Relaxed crystal structures

LaAgF4 (P-6), relaxed in r2SCAN:
{"group": "P-6", "cell": {"a": 6.328, "c": 7.577}, "sites": [["La", "1e", "2/3", "1/3", 0], ["Ag", "1f", "2/3", "1/3", 0.5], ["La", "2h", "1/3", "2/3", 0.2528], ["Ag", "2g", 0, 0, 0.31], ["F", "6l", 0.3944, 0.3176, 0.238], ["F", "3j", 0.5978, 0.6856, 0], ["F", "3k", 0.6086, 0.7147, 0.5]]}

LaAgF4 (P-6), relaxed in HSEsol:
{"group": "P-6", "cell": {"a": 6.282, "c": 7.514}, "sites": [["La", "1e", "2/3", "1/3", 0], ["Ag", "1f", "2/3", "1/3", 0.5], ["La", "2h", "1/3", "2/3", 0.2527], ["Ag", "2g", 0, 0, 0.3083], ["F", "6l", 0.3937, 0.3179, 0.237], ["F", "3j", 0.5947, 0.6824, 0], ["F", "3k", 0.6075, 0.7149, 0.5]]}

LaAgF4 (P4/mmm), relaxed in HSEsol:
{"group": "P4/mmm", "cell": {"a": 4.033, "c": 5.758}, "sites": [["Ag", "1a", 0, 0, 0], ["La", "1d", 0.5, 0.5, 0.5], ["F", "4i", 0, 0.5, 0.2712]]}

BaLaF5 (P21/c), relaxed in r2SCAN:
{"group": "P2_1/c", "cell": {"a": 6.272, "b": 12.037, "c": 5.77, "beta": 90.74}, "sites": [["La", "4e", 0.2555, 0.1201, 0.0205], ["Ba", "4e", 0.2531, 0.6285, 0.0077], ["F", "4e", -0.0173, -0.0123, 0.2293], ["F", "4e", 0.0281, 0.2467, 0.2509], ["F", "4e", 0.4581, 0.2678, 0.2432], ["F", "4e", 0.3454, 0.0712, 0.4041], ["F", "4e", 0.6413, 0.0795, 1.0212]]}
